Relaxed structures: Cmce BaSiN2(010) on I-42d CuAlSe2(110)

2 cells of BaSiN2(010) on 2 of CuAlSe2(110), with [001] along [1-10]; the film is strained by +4.1% and −1.7% in the plane and −1.1% along its normal. The learned potential PET-MAD placed the film on the substrate, for up to three pairs of terminations. DFT then relaxed up to 6 Å on each side of the interface, with the rest of the substrate held and the rest of the film rigid, and the same atoms of each slab alone.

The interface (24 Al, 32 Ba, 24 Cu, 64 N, 48 Se and 32 Si atoms), relaxed in r2SCAN+rVV10:
224
Lattice="4.59 6.4109 0 -8.9543 6.4109 0 0 0 60.48" pbc="T T F"
Se -3.34 2.434 7.451
Se -5.522 8.845 7.451
Se -7.859 5.699 7.846
Se -1.087 5.699 7.846
Cu -1.486 3.404 8.457
Al -5.881 6.84 8.491
Al 0.891 6.84 8.491
Cu -3.668 9.815 8.457
Cu -6.414 9.324 9.593
Cu 0.358 9.324 9.593
Se -4.434 5.476 9.783
Se 2.338 5.476 9.783
Al -2.228 6.397 9.798
Al 4.544 6.397 9.798
Se 0.108 2.388 9.854
Se -2.075 8.799 9.854
Cu -5.559 6.386 11.706
Cu 1.213 6.386 11.706
Se -3.317 2.397 11.788
Al -1.056 3.22 11.764
Se -1.074 5.612 11.779
Se -5.499 8.808 11.788
Al -3.239 9.631 11.764
Se -3.256 12.023 11.779
Cu 0 0 13.742
Se 0.033 2.411 13.734
Al -4.477 3.205 13.742
Al 2.295 3.205 13.742
Cu -2.182 6.411 13.742
Se -2.149 8.822 13.734
Se -4.454 5.603 13.75
Se 2.318 5.603 13.75
Cu -1.091 3.205 15.714
Se -7.83 5.616 15.722
Se -1.058 5.616 15.722
Al -5.568 6.411 15.714
Al 1.204 6.411 15.714
Se -5.545 8.809 15.706
Se 1.227 8.809 15.706
Cu -3.273 9.616 15.714
Al 0 0 17.685
Se 0.023 2.397 17.693
Cu -4.477 3.206 17.685
Cu 2.295 3.205 17.685
Se -4.444 5.616 17.677
Se 2.328 5.616 17.677
Al -2.182 6.411 17.685
Se -2.159 8.809 17.693
Se -1.068 5.603 19.648
Se -3.25 12.014 19.648
Se -3.353 2.411 19.664
Al -1.091 3.205 19.656
Cu -5.568 6.411 19.656
Cu 1.204 6.411 19.656
Se -5.535 8.822 19.664
Al -3.273 9.616 19.656
Cu 0 0 21.627
Se 0.033 2.411 21.619
Al -4.477 3.206 21.627
Al 2.295 3.205 21.627
Se -4.454 5.603 21.635
Se 2.318 5.603 21.635
Cu -2.182 6.411 21.627
Se -2.149 8.822 21.619
Cu -1.091 3.205 23.598
Se -7.83 5.616 23.606
Se -1.058 5.616 23.606
Al -5.568 6.411 23.598
Al 1.204 6.411 23.598
Se -5.545 8.809 23.59
Se 1.227 8.809 23.59
Cu -3.273 9.616 23.598
Se -4.395 5.593 25.534
Se 2.381 5.568 25.527
Se 0.041 2.396 25.554
Al -8.921 6.413 25.572
Al -2.137 6.417 25.577
Se -2.171 8.811 25.569
Cu -6.631 9.565 25.737
Cu 0.104 9.59 25.764
Al -1.13 3.137 27.529
Se -0.968 5.55 27.488
Se -3.25 11.973 27.536
Se 1.31 8.537 27.571
Se -5.469 8.573 27.605
Al -3.279 9.547 27.594
Cu -5.413 6.041 27.703
Cu 1.513 6.009 27.748
Al -4.892 3.676 28.44
Al 1.939 3.651 28.638
Cu 4.013 6.595 28.845
Cu -2.455 6.671 28.941
Se 0.027 2.443 29.498
Se -2.108 8.915 29.573
Se -4.305 5.541 29.772
Se 2.272 5.541 29.981
Ba 0.086 0.287 32.444
Ba -0.243 4.566 32.399
Ba -4.697 7.767 32.403
Ba -4.408 3.507 32.477
N -1.999 2.111 33.175
N 1.832 2.718 33.171
N -6.484 5.326 33.189
N -2.65 5.933 33.183
N 2.209 5.622 33.421
N -0.031 7.22 33.384
N -2.269 8.831 33.424
N -4.506 10.432 33.382
Si 2.799 4.069 33.793
Si 1.62 7.175 33.794
Si -1.679 7.28 33.801
Si -2.858 10.383 33.802
Si 1.527 2.304 34.862
Si -1.7 2.533 34.86
Si -2.951 5.512 34.869
Si -6.18 5.742 34.87
N -0.087 2.42 35.41
N -2.331 4.018 35.419
N -4.565 5.624 35.418
N -6.805 7.229 35.431
N 2.501 3.654 35.508
N -1.974 6.86 35.517
N 1.915 7.593 35.51
N -2.564 10.799 35.52
Ba 0.27 5.273 36.126
Ba 4.141 5.972 36.135
Ba -4.206 8.481 36.13
Ba -0.336 9.176 36.141
Ba -2.061 2.044 38.108
Ba 1.885 2.798 38.111
Ba -6.538 5.25 38.108
Ba -2.592 6.003 38.111
N 0.221 0.487 38.77
N -4.256 3.692 38.77
N -0.394 4.356 38.769
N -4.871 7.561 38.769
N 2.209 5.622 38.881
N -0.026 7.23 38.882
N -2.268 8.827 38.881
N -4.503 10.436 38.882
Si 3.836 5.535 39.398
Si 0.582 5.717 39.398
Si -0.641 8.741 39.398
Si -3.895 8.922 39.398
Si 0.525 0.909 40.467
Si -0.695 3.931 40.468
Si -3.952 4.114 40.467
Si -5.172 7.137 40.468
N -0.079 2.422 40.989
N -2.324 4.016 40.981
N -4.556 5.628 40.989
N -6.801 7.222 40.981
N 0.278 5.294 41.096
N 4.137 5.961 41.096
N -4.199 8.499 41.096
N -0.34 9.167 41.096
Ba 2.476 3.646 41.757
Ba -2.001 6.851 41.757
Ba 1.943 7.606 41.756
Ba -2.534 10.811 41.756
Ba 0.178 0.441 43.731
Ba -4.299 3.647 43.731
Ba -0.354 4.401 43.734
Ba -4.831 7.606 43.734
N -2.018 2.089 44.393
N 1.844 2.753 44.393
N -6.495 5.295 44.393
N -2.633 5.959 44.393
N 2.212 5.628 44.505
N -0.029 7.224 44.504
N -2.265 8.833 44.505
N -4.507 10.43 44.504
Si 2.82 4.114 45.021
Si 1.598 7.138 45.022
Si -1.657 7.32 45.021
Si -2.879 10.343 45.022
Si 1.544 2.328 46.091
Si -1.713 2.512 46.09
Si -2.933 5.534 46.091
Si -6.19 5.717 46.09
N -0.086 2.414 46.604
N -2.317 4.025 46.612
N -4.563 5.619 46.604
N -6.794 7.23 46.612
N 2.517 3.691 46.719
N -1.96 6.897 46.719
N 1.899 7.564 46.72
N -2.578 10.769 46.72
Ba 0.238 5.249 47.381
Ba 4.182 6.003 47.38
Ba -4.239 8.454 47.381
Ba -0.295 9.208 47.38
Ba -2.029 2.068 49.349
Ba -6.506 5.273 49.349
Ba 1.871 2.789 49.356
Ba -2.607 5.994 49.356
N 0.222 0.477 50.011
N -4.255 3.683 50.011
N -0.372 4.378 50.013
N -4.849 7.583 50.013
N 2.219 5.632 50.104
N -0.021 7.236 50.104
N -2.258 8.838 50.104
N -4.498 10.441 50.104
Si 3.836 5.528 50.636
Si 0.602 5.739 50.637
Si -0.641 8.734 50.636
Si -3.875 8.944 50.637
Si 0.514 0.886 51.72
Si -0.665 3.968 51.721
Si -3.963 4.091 51.72
Si -5.142 7.174 51.721
N -0.073 2.428 52.172
N -2.315 4.025 52.172
N -4.551 5.633 52.172
N -6.792 7.231 52.172
N 0.31 5.327 52.336
N 4.129 5.938 52.337
N -4.167 8.532 52.336
N -0.348 9.143 52.337
Ba 2.377 3.492 52.992
Ba -2.1 6.697 52.992
Ba 2.062 7.778 52.995
Ba -2.415 10.983 52.995

The strained slab of Cmce BaSiN2(010) alone (32 Ba, 64 N and 32 Si atoms), relaxed in r2SCAN+rVV10:
128
Lattice="4.59 6.4109 0 -8.9543 6.4109 0 0 0 33.6" pbc="T T F"
Ba 0.078 0.306 6.634
Ba -4.399 3.511 6.633
Ba -0.273 4.543 6.633
Ba -4.751 7.748 6.634
N -2.012 2.114 7.207
N 1.819 2.732 7.207
N -6.489 5.319 7.207
N -2.658 5.937 7.207
N 2.196 5.629 7.39
N -0.041 7.234 7.388
N -2.281 8.834 7.391
N -4.518 10.439 7.388
Si 2.79 4.092 7.829
Si 1.604 7.167 7.829
Si -1.687 7.297 7.829
Si -2.873 10.371 7.828
Si 1.526 2.32 8.91
Si -1.716 2.523 8.91
Si -2.95 5.526 8.91
Si -6.193 5.728 8.91
N -0.096 2.416 9.431
N -2.328 4.026 9.435
N -4.572 5.621 9.431
N -6.805 7.232 9.435
N 2.495 3.677 9.54
N -1.982 6.883 9.54
N 1.9 7.579 9.54
N -2.577 10.785 9.54
Ba 0.25 5.263 10.213
Ba 4.148 5.988 10.211
Ba -4.227 8.468 10.213
Ba -0.329 9.194 10.211
Ba -2.07 2.04 12.165
Ba 1.876 2.794 12.168
Ba -6.547 5.245 12.165
Ba -2.601 5.999 12.168
N 0.212 0.482 12.827
N -4.265 3.688 12.827
N -0.403 4.352 12.827
N -4.88 7.557 12.827
N 2.2 5.617 12.939
N -0.035 7.226 12.939
N -2.277 8.823 12.939
N -4.512 10.431 12.939
Si 3.827 5.531 13.456
Si 0.573 5.713 13.456
Si -0.65 8.736 13.456
Si -3.904 8.918 13.456
Si 0.516 0.905 14.525
Si -0.704 3.927 14.525
Si -3.961 4.11 14.525
Si -5.181 7.132 14.525
N -0.088 2.418 15.046
N -2.333 4.012 15.038
N -4.565 5.623 15.046
N -6.81 7.218 15.038
N 0.27 5.29 15.153
N 4.128 5.957 15.154
N -4.208 8.495 15.153
N -0.349 9.162 15.154
Ba 2.467 3.642 15.815
Ba -2.01 6.847 15.815
Ba 1.934 7.601 15.814
Ba -2.543 10.807 15.814
Ba 0.169 0.437 17.788
Ba -4.308 3.643 17.788
Ba -0.363 4.396 17.792
Ba -4.84 7.602 17.792
N -2.026 2.085 18.45
N 1.835 2.749 18.45
N -6.504 5.29 18.45
N -2.642 5.955 18.45
N 2.203 5.623 18.562
N -0.038 7.22 18.562
N -2.274 8.829 18.562
N -4.516 10.425 18.562
Si 2.812 4.11 19.079
Si 1.589 7.133 19.079
Si -1.666 7.315 19.079
Si -2.888 10.339 19.079
Si 1.535 2.324 20.149
Si -1.722 2.507 20.148
Si -2.942 5.529 20.149
Si -6.199 5.713 20.148
N -0.095 2.409 20.661
N -2.326 4.021 20.669
N -4.572 5.615 20.661
N -6.803 7.226 20.669
N 2.508 3.687 20.776
N -1.969 6.893 20.776
N 1.89 7.56 20.777
N -2.587 10.765 20.777
Ba 0.229 5.244 21.438
Ba 4.173 5.998 21.437
Ba -4.248 8.45 21.438
Ba -0.304 9.204 21.437
Ba -2.038 2.063 23.407
Ba 1.862 2.784 23.414
Ba -6.515 5.269 23.407
Ba -2.615 5.99 23.414
N 0.213 0.473 24.069
N -4.264 3.678 24.069
N -0.381 4.373 24.07
N -4.858 7.579 24.07
N 2.21 5.628 24.161
N -0.03 7.231 24.162
N -2.267 8.834 24.161
N -4.507 10.437 24.162
Si 3.828 5.524 24.693
Si 0.593 5.735 24.694
Si -0.649 8.729 24.693
Si -3.884 8.94 24.694
Si 0.505 0.882 25.777
Si -0.674 3.964 25.779
Si -3.972 4.087 25.777
Si -5.151 7.169 25.779
N -0.082 2.423 26.229
N -2.324 4.021 26.229
N -4.559 5.629 26.229
N -6.801 7.226 26.229
N 0.301 5.322 26.394
N 4.12 5.934 26.395
N -4.176 8.528 26.394
N -0.357 9.139 26.395
Ba 2.369 3.488 27.049
Ba -2.108 6.693 27.049
Ba 2.053 7.774 27.052
Ba -2.424 10.979 27.052
